Relaxed structures: P42/m PdS(001) on P4mm BaTiO3(100)

2 cells of PdS(001) on 5 of BaTiO3(100), with [1-10] along [02-1]; the film is strained by −1.0% and −2.5% in the plane and +1.9% along its normal. The learned potential PET-MAD placed the film on the substrate, for up to three pairs of terminations. DFT then relaxed up to 6 Å on each side of the interface, with the rest of the substrate held and the rest of the film rigid, and the same atoms of each slab alone.

The interface (25 Ba, 75 O, 56 Pd, 56 S and 25 Ti atoms), relaxed in r2SCAN+rVV10:
237
Lattice="-7.9523 4.0379 0 -3.9762 -8.0758 0 0 0 56" pbc="T T F"
O -3.88 -6.147 6.753
O -9.894 -4.188 6.775
O -5.917 -4.189 6.775
O -7.856 -2.109 6.753
O -3.88 -2.109 6.753
O -9.893 -0.151 6.775
O -5.917 -0.151 6.775
O -1.941 -0.151 6.775
O -7.856 1.929 6.753
O -3.88 1.929 6.753
Ti -6.04 -5.98 6.885
Ti -10.016 -1.942 6.885
Ti -6.04 -1.942 6.885
Ti -2.064 -1.942 6.885
Ti -6.04 2.096 6.885
Ba -7.971 -4.029 8.686
Ba -3.995 -4.029 8.686
Ba -7.971 0.009 8.686
Ba -3.995 0.009 8.686
Ba -0.019 0.009 8.686
O -5.942 -6.109 8.765
O -9.918 -2.072 8.765
O -5.942 -2.072 8.765
O -1.966 -2.072 8.765
O -5.942 1.966 8.765
O -3.928 -6.114 10.753
Ti -6.033 -5.975 10.77
O -9.921 -4.141 10.755
O -5.945 -4.141 10.755
O -7.904 -2.076 10.753
O -3.928 -2.076 10.753
Ti -10.009 -1.937 10.77
Ti -6.033 -1.937 10.77
Ti -2.057 -1.937 10.77
O -9.921 -0.103 10.755
O -5.945 -0.103 10.755
O -1.969 -0.103 10.755
O -7.904 1.962 10.753
O -3.928 1.962 10.753
Ti -6.033 2.101 10.77
Ba -3.976 -8.063 12.739
O -5.964 -6.101 12.739
Ba -7.952 -4.025 12.739
Ba -3.976 -4.025 12.739
O -9.94 -2.064 12.739
O -5.964 -2.063 12.739
O -1.988 -2.063 12.739
Ba -7.952 0.013 12.739
Ba -3.976 0.013 12.739
O -5.964 1.974 12.739
O -3.976 -6.101 14.727
Ti -5.964 -5.989 14.727
O -9.94 -4.123 14.727
O -5.964 -4.123 14.727
O -7.952 -2.064 14.727
O -3.976 -2.063 14.727
Ti -9.94 -1.951 14.727
Ti -5.964 -1.951 14.727
Ti -1.988 -1.951 14.727
O -9.94 -0.085 14.727
O -5.964 -0.085 14.727
O -1.988 -0.085 14.727
O -7.952 1.974 14.727
O -3.976 1.974 14.727
Ti -5.964 2.087 14.727
Ba -3.976 -8.063 16.715
O -5.964 -6.101 16.715
Ba -7.952 -4.025 16.715
Ba -3.976 -4.025 16.715
O -9.94 -2.064 16.715
O -5.964 -2.063 16.715
O -1.988 -2.063 16.715
Ba -7.952 0.013 16.715
Ba -3.976 0.013 16.715
O -5.964 1.974 16.715
O -3.976 -6.101 18.703
Ti -5.964 -5.989 18.703
O -9.94 -4.123 18.703
O -5.964 -4.123 18.703
O -7.952 -2.064 18.703
O -3.976 -2.063 18.703
Ti -9.94 -1.951 18.703
Ti -5.964 -1.951 18.703
Ti -1.988 -1.951 18.703
O -9.94 -0.085 18.703
O -5.964 -0.085 18.703
O -1.988 -0.085 18.703
O -7.952 1.974 18.703
O -3.976 1.974 18.703
Ti -5.964 2.087 18.703
O -5.944 -2.064 20.65
Ba -3.981 -8.04 20.674
O -5.975 -6.113 20.654
Ba -7.941 -4.01 20.673
Ba -3.986 -4.032 20.682
O -9.941 -2.066 20.651
O -1.971 -2.059 20.724
Ba -7.942 -0.019 20.679
Ba -3.972 0.007 20.684
O -5.985 1.968 20.702
Ti -5.963 2.066 22.647
O -3.987 -6.076 22.659
Ti -5.977 -5.96 22.721
O -9.957 -4.137 22.684
O -5.974 -4.094 22.683
O -7.953 -2.058 22.666
O -3.948 -2.074 22.728
Ti -5.929 -1.969 22.739
Ti -1.971 -1.979 22.67
Ti -9.939 -1.934 22.702
O -9.934 -0.056 22.706
O -5.95 -0.074 22.7
O -1.984 -0.107 22.725
O -3.993 1.979 22.678
O -7.955 1.958 22.76
O -9.938 -2.085 24.549
Ba -3.974 -7.9 24.563
O -5.979 -6.092 24.569
Ba -7.959 -3.994 24.625
O -5.966 -2.075 24.582
Ba -7.961 -0.152 24.642
O -5.897 1.957 24.63
O -2.009 -2.102 24.734
Ba -3.946 0.008 24.668
Ba -3.993 -4.031 24.773
Pd -6.434 1.988 26.556
Pd -1.366 -1.882 26.652
Pd -7.152 -5.36 27.559
S -5.522 -3.71 27.843
S -10.426 -1.031 27.883
S -4.855 1.002 27.929
Pd -5.298 -1.358 28.031
Pd -11.119 -3.246 28.125
S -7.551 -0.797 28.222
S -7.771 2.521 28.214
S -5.417 -6.785 28.259
S -8.863 -3.92 28.293
S -3.003 -1.87 28.259
Pd -5.477 -5.046 29.832
Pd -2.727 -3.676 29.754
Pd -8.115 -2.369 29.827
Pd -2.255 -0.297 29.793
Pd -7.678 0.938 29.876
Pd -4.833 2.382 29.872
S -5.416 -6.842 31.339
S -2.919 -1.912 31.32
S -8.883 -3.92 31.366
S -7.4 -0.819 31.372
Pd -11.129 -3.371 31.504
Pd -5.157 -1.354 31.507
S -2.628 -5.145 31.616
S -5.691 -3.6 31.642
S -4.629 0.901 31.644
S -7.703 2.439 31.658
Pd -4.169 -4.386 33.183
Pd -7.445 -3.872 33.184
Pd -1.481 -1.853 33.184
Pd -8.846 -0.858 33.184
Pd -2.881 1.161 33.184
Pd -6.157 1.671 33.183
S -2.634 -5.154 34.73
S -5.704 -3.615 34.731
S -4.622 0.902 34.73
S -7.692 2.442 34.731
Pd -11.126 -3.376 34.875
Pd -5.162 -1.357 34.875
S -5.416 -6.853 35.021
S -8.885 -3.935 35.023
S -2.921 -1.916 35.023
S -7.404 -0.796 35.021
Pd -8.647 -5.701 36.555
Pd -5.654 -5.088 36.555
Pd -2.683 -3.682 36.555
Pd -8.148 -2.364 36.555
Pd -2.184 -0.345 36.555
Pd -7.642 0.969 36.555
S -5.417 -6.853 38.088
S -8.886 -3.935 38.088
S -2.922 -1.916 38.088
S -7.405 -0.796 38.088
Pd -11.127 -3.376 38.235
Pd -5.163 -1.357 38.235
S -2.635 -5.155 38.379
S -5.705 -3.616 38.379
S -4.623 0.902 38.379
S -7.693 2.441 38.379
Pd -4.169 -4.386 39.926
Pd -7.445 -3.872 39.927
Pd -1.481 -1.853 39.927
Pd -8.846 -0.858 39.927
Pd -2.881 1.161 39.927
Pd -6.157 1.671 39.926
S -2.634 -5.154 41.473
S -5.704 -3.615 41.474
S -4.622 0.902 41.473
S -7.692 2.442 41.474
Pd -11.126 -3.376 41.618
Pd -5.162 -1.357 41.618
S -5.416 -6.853 41.764
S -8.885 -3.935 41.766
S -2.921 -1.916 41.766
S -7.404 -0.796 41.764
Pd -8.647 -5.701 43.297
Pd -5.654 -5.088 43.298
Pd -2.683 -3.682 43.297
Pd -8.148 -2.364 43.298
Pd -2.184 -0.345 43.298
Pd -7.642 0.969 43.298
S -5.427 -6.866 44.807
S -8.903 -3.921 44.806
S -2.922 -1.905 44.806
S -7.41 -0.802 44.836
Pd -11.134 -3.385 44.973
Pd -5.156 -1.328 44.988
S -2.681 -5.148 45.12
S -5.695 -3.597 45.11
S -4.63 0.932 45.201
S -7.616 2.413 45.157
Pd -7.479 -3.729 46.624
Pd -1.488 -1.758 46.606
Pd -2.804 1.116 46.638
Pd -4.202 -4.375 46.692
Pd -8.878 -0.995 46.653
Pd -6.143 1.654 46.808
S -5.755 -3.618 48.249
S -2.684 -5.158 48.262
S -7.749 2.432 48.279
S -3.009 -1.966 48.393
S -5.406 -6.827 48.529
Pd -11.097 -3.394 48.463
Pd -5.378 -1.327 48.533
S -8.809 -3.648 48.574
S -7.65 -1.082 48.663
Pd -7.311 -5.368 48.882
S -5.111 1.057 48.857
Pd -9.167 0.635 48.953
Pd -3.104 0.027 49.325

The strained slab of P42/m PdS(001) alone (56 Pd and 56 S atoms), relaxed in r2SCAN+rVV10:
112
Lattice="-7.9523 4.0379 0 -3.9762 -8.0758 0 0 0 35.84" pbc="T T F"
Pd -6.499 0.686 6.953
Pd -7.09 -5.426 7.154
S -7.566 -1.353 7.212
Pd -9.114 0.511 7.233
S -5.469 -3.85 7.527
S -2.806 -5.097 7.605
Pd -11.062 -3.367 7.648
S -7.707 2.434 7.612
Pd -5.184 -1.529 7.665
S -4.463 0.796 7.757
S -5.35 -6.873 7.939
S -8.839 -4.048 7.888
S -2.916 -2.011 7.954
Pd -8.089 -2.38 9.314
Pd -5.48 -5.12 9.515
Pd -2.793 -3.74 9.541
Pd -2.153 -0.392 9.471
Pd -7.583 1.099 9.516
Pd -4.727 2.322 9.546
S -7.415 -0.787 10.879
S -5.38 -6.897 11.02
S -8.82 -3.883 10.962
S -2.912 -1.928 11.028
Pd -5.169 -1.349 11.134
Pd -11.079 -3.391 11.17
S -2.601 -5.188 11.334
S -5.678 -3.617 11.299
S -4.593 0.887 11.33
S -7.652 2.443 11.344
Pd -4.135 -4.392 12.849
Pd -7.411 -3.878 12.85
Pd -1.446 -1.859 12.85
Pd -8.811 -0.864 12.849
Pd -2.847 1.155 12.849
Pd -6.123 1.665 12.849
S -2.6 -5.161 14.396
S -5.669 -3.621 14.396
S -4.588 0.896 14.396
S -7.658 2.435 14.396
Pd -11.092 -3.382 14.54
Pd -5.128 -1.363 14.54
S -5.382 -6.859 14.687
S -8.851 -3.941 14.688
S -2.887 -1.922 14.688
S -7.37 -0.802 14.687
Pd -8.612 -5.708 16.22
Pd -5.62 -5.094 16.22
Pd -2.648 -3.688 16.22
Pd -8.114 -2.37 16.221
Pd -2.15 -0.351 16.221
Pd -7.608 0.963 16.22
S -5.383 -6.859 17.753
S -8.851 -3.941 17.754
S -2.887 -1.922 17.754
S -7.371 -0.802 17.753
Pd -11.093 -3.382 17.901
Pd -5.129 -1.363 17.901
S -2.6 -5.162 18.045
S -5.67 -3.622 18.045
S -4.588 0.895 18.045
S -7.658 2.434 18.045
Pd -4.135 -4.392 19.592
Pd -7.411 -3.878 19.593
Pd -1.446 -1.859 19.593
Pd -8.811 -0.864 19.592
Pd -2.847 1.155 19.592
Pd -6.123 1.665 19.592
S -2.6 -5.161 21.139
S -5.669 -3.621 21.139
S -4.588 0.896 21.139
S -7.658 2.435 21.139
Pd -11.092 -3.382 21.283
Pd -5.128 -1.363 21.283
S -5.382 -6.859 21.43
S -8.851 -3.941 21.431
S -2.887 -1.922 21.431
S -7.37 -0.802 21.43
Pd -8.612 -5.708 22.963
Pd -5.62 -5.094 22.963
Pd -2.648 -3.688 22.963
Pd -8.114 -2.37 22.964
Pd -2.15 -0.351 22.964
Pd -7.608 0.963 22.963
S -5.393 -6.873 24.472
S -8.869 -3.928 24.472
S -2.887 -1.912 24.471
S -7.376 -0.808 24.502
Pd -11.1 -3.391 24.638
Pd -5.122 -1.335 24.654
S -2.647 -5.154 24.786
S -5.66 -3.603 24.776
S -7.582 2.407 24.823
S -4.596 0.926 24.867
Pd -7.445 -3.735 26.289
Pd -1.454 -1.764 26.272
Pd -8.844 -1.001 26.319
Pd -2.77 1.109 26.304
Pd -4.167 -4.381 26.358
Pd -6.108 1.648 26.474
S -2.65 -5.164 27.928
S -5.721 -3.624 27.914
S -7.714 2.426 27.945
Pd -11.062 -3.4 28.129
S -2.975 -1.972 28.059
S -5.372 -6.833 28.194
S -8.775 -3.654 28.24
Pd -5.343 -1.333 28.199
S -7.616 -1.088 28.329
Pd -7.276 -5.374 28.548
S -5.076 1.05 28.523
Pd -9.132 0.629 28.619
Pd -3.07 0.021 28.99

The interface (25 Ba, 75 O, 56 Pd, 56 S and 25 Ti atoms), relaxed in r2SCAN+rVV10:
237
Lattice="-7.9523 4.0379 0 -3.9762 -8.0758 0 0 0 56" pbc="T T F"
O -5.971 -6.108 6.943
O -9.947 -2.07 6.943
O -5.971 -2.07 6.943
O -1.995 -2.07 6.943
O -5.971 1.968 6.943
Ba -3.967 -8.055 6.988
Ba -7.943 -4.018 6.988
Ba -3.967 -4.018 6.988
Ba -7.943 0.02 6.988
Ba -3.966 0.02 6.988
Ti -5.949 -6.001 8.836
O -9.943 -4.107 8.846
O -5.966 -4.107 8.846
Ti -9.925 -1.964 8.836
Ti -5.949 -1.964 8.836
Ti -1.972 -1.964 8.836
O -9.943 -0.069 8.846
O -5.966 -0.069 8.846
O -1.99 -0.069 8.846
Ti -5.949 2.074 8.836
O -3.985 -6.096 8.854
O -7.961 -2.058 8.854
O -3.985 -2.058 8.854
O -7.961 1.98 8.854
O -3.985 1.98 8.854
Ba -3.973 -8.062 10.893
O -5.966 -6.103 10.883
Ba -7.949 -4.024 10.893
Ba -3.973 -4.024 10.893
O -9.943 -2.065 10.883
O -5.966 -2.065 10.883
O -1.99 -2.065 10.883
Ba -7.949 0.014 10.893
Ba -3.973 0.014 10.893
O -5.966 1.973 10.883
O -3.976 -6.101 12.854
Ti -5.964 -5.989 12.854
O -9.94 -4.123 12.854
O -5.964 -4.123 12.854
O -7.952 -2.064 12.854
O -3.976 -2.063 12.854
Ti -9.94 -1.951 12.854
Ti -5.964 -1.951 12.854
Ti -1.988 -1.951 12.854
O -9.94 -0.085 12.854
O -5.964 -0.085 12.854
O -1.988 -0.085 12.854
O -7.952 1.974 12.854
O -3.976 1.974 12.854
Ti -5.964 2.087 12.854
Ba -3.976 -8.063 14.842
O -5.964 -6.101 14.842
Ba -7.952 -4.025 14.842
Ba -3.976 -4.025 14.842
O -9.94 -2.064 14.842
O -5.964 -2.063 14.842
O -1.988 -2.063 14.842
Ba -7.952 0.013 14.842
Ba -3.976 0.013 14.842
O -5.964 1.974 14.842
O -3.976 -6.101 16.83
Ti -5.964 -5.989 16.83
O -9.94 -4.123 16.83
O -5.964 -4.123 16.83
O -7.952 -2.064 16.83
O -3.976 -2.063 16.83
Ti -9.94 -1.951 16.83
Ti -5.964 -1.951 16.83
Ti -1.988 -1.951 16.83
O -9.94 -0.085 16.83
O -5.964 -0.085 16.83
O -1.988 -0.085 16.83
O -7.952 1.974 16.83
O -3.976 1.974 16.83
Ti -5.964 2.087 16.83
Ba -3.976 -8.063 18.818
O -5.964 -6.101 18.818
Ba -7.952 -4.025 18.818
Ba -3.976 -4.025 18.818
O -9.94 -2.064 18.818
O -5.964 -2.063 18.818
O -1.988 -2.063 18.818
Ba -7.952 0.013 18.818
Ba -3.976 0.013 18.818
O -5.964 1.974 18.818
O -3.914 -6.099 20.786
Ti -6.029 -5.945 20.84
O -9.936 -4.121 20.812
O -5.951 -4.069 20.799
O -7.904 -2.076 20.832
O -3.939 -2.084 20.824
Ti -10.004 -1.965 20.792
Ti -6.023 -1.963 20.771
Ti -2.053 -1.949 20.767
O -9.928 -0.111 20.837
O -5.954 -0.11 20.834
O -1.99 -0.119 20.777
O -7.931 1.961 20.817
O -3.995 1.997 20.79
Ti -6 2.115 20.787
O -5.932 -6.095 22.631
O -9.914 -2.121 22.847
O -1.997 -2.041 22.845
Ba -8.026 -0.007 22.82
Ba -0.094 0.025 22.795
Ba -3.945 0.096 22.81
O -5.967 2.006 22.818
Ba -4.046 -4.097 22.888
O -5.947 -2.08 22.887
Ba -7.871 -4.069 22.965
Ti -10.13 -2.215 24.726
Ti -2.073 -1.861 24.697
Ti -5.93 -1.765 24.706
O -5.907 0.016 24.691
O -3.88 1.964 24.737
Ti -6.11 2.088 24.685
O -3.916 -6.261 24.776
O -2.149 -4.154 24.821
O -9.888 -4.137 24.787
O -3.966 -2.007 24.786
O -2.007 -0.078 24.805
O -7.933 1.973 24.752
O -7.812 -1.947 24.891
O -5.735 -4.348 25.115
Ti -6.178 -6.114 25.389
Pd -8.653 -0.507 26.262
Pd -3.926 -3.999 26.353
Pd -5.517 0.873 27.251
S -4.935 -7.008 27.548
S -7.821 -5.612 27.551
S -2.12 -3.494 27.681
Pd -1.578 -1.193 27.701
S -7.061 -0.985 27.773
Pd -7.568 -3.312 27.863
S -9.811 -2.728 27.895
S -3.778 -0.633 27.97
S -7.263 2.218 27.996
S -5.297 -3.824 28.084
Pd -5.077 -5.628 29.487
Pd -10.483 -4.277 29.492
Pd -4.537 -2.228 29.532
Pd -9.981 -0.962 29.498
Pd -3.821 1.11 29.534
Pd -7.162 0.479 29.598
S -5.255 -3.838 31.047
S -9.751 -2.705 31.025
S -3.776 -0.662 31.061
S -7.255 2.266 31.071
Pd -7.502 -3.255 31.187
Pd -1.546 -1.251 31.237
S -4.972 -7.079 31.339
S -8.036 -5.502 31.334
S -2.093 -3.518 31.329
S -6.967 -1.005 31.356
Pd -6.51 -6.283 32.882
Pd -3.821 -3.751 32.883
Pd -11.186 -2.755 32.883
Pd -5.222 -0.736 32.883
Pd -8.498 -0.226 32.882
Pd -5.809 2.306 32.883
S -4.975 -7.052 34.429
S -8.044 -5.512 34.43
S -2.08 -3.493 34.43
S -6.963 -0.995 34.429
Pd -7.502 -3.254 34.574
Pd -1.538 -1.235 34.574
S -5.262 -3.813 34.722
S -9.745 -2.693 34.72
S -3.781 -0.674 34.72
S -7.25 2.244 34.722
Pd -5.023 -5.58 36.254
Pd -10.489 -4.261 36.255
Pd -4.525 -2.242 36.255
Pd -9.983 -0.928 36.254
Pd -7.011 0.477 36.254
Pd -4.019 1.091 36.254
S -5.262 -3.813 37.787
S -9.746 -2.693 37.787
S -3.781 -0.674 37.787
S -7.25 2.244 37.787
Pd -7.503 -3.254 37.934
Pd -1.539 -1.235 37.934
S -4.975 -7.053 38.078
S -8.045 -5.513 38.079
S -2.081 -3.494 38.079
S -6.963 -0.996 38.078
Pd -6.51 -6.283 39.625
Pd -3.821 -3.751 39.626
Pd -11.186 -2.755 39.626
Pd -5.222 -0.736 39.626
Pd -8.498 -0.226 39.625
Pd -5.809 2.306 39.626
S -4.975 -7.052 41.172
S -8.044 -5.512 41.173
S -2.08 -3.493 41.173
S -6.963 -0.995 41.172
Pd -7.502 -3.254 41.317
Pd -1.538 -1.235 41.317
S -5.262 -3.813 41.465
S -9.745 -2.693 41.463
S -3.781 -0.674 41.463
S -7.25 2.244 41.465
Pd -5.023 -5.58 42.997
Pd -10.489 -4.261 42.998
Pd -4.525 -2.242 42.998
Pd -9.983 -0.928 42.997
Pd -7.011 0.477 42.997
Pd -4.019 1.091 42.997
S -5.262 -3.803 44.505
S -9.751 -2.699 44.536
S -3.792 -0.688 44.506
S -7.268 2.257 44.505
Pd -7.496 -3.226 44.688
Pd -1.546 -1.244 44.672
S -5.022 -7.045 44.82
S -8.035 -5.495 44.809
S -2.005 -3.522 44.857
S -6.97 -0.965 44.901
Pd -3.829 -3.655 46.305
Pd -5.145 -0.782 46.337
Pd -5.843 2.45 46.323
Pd -6.542 -6.272 46.391
Pd -11.219 -2.892 46.352
Pd -8.483 -0.243 46.507
S -8.096 -5.515 47.948
S -5.025 -7.055 47.961
S -2.137 -3.503 47.978
S -5.35 -3.863 48.092
Pd -7.718 -3.224 48.232
Pd -1.509 -1.253 48.162
S -3.771 -0.648 48.228
S -7.173 2.531 48.273
S -9.991 -2.979 48.362
S -7.451 -0.841 48.556
Pd -5.675 0.811 48.581
Pd -3.555 -5.3 48.652
Pd -5.445 -1.87 49.024
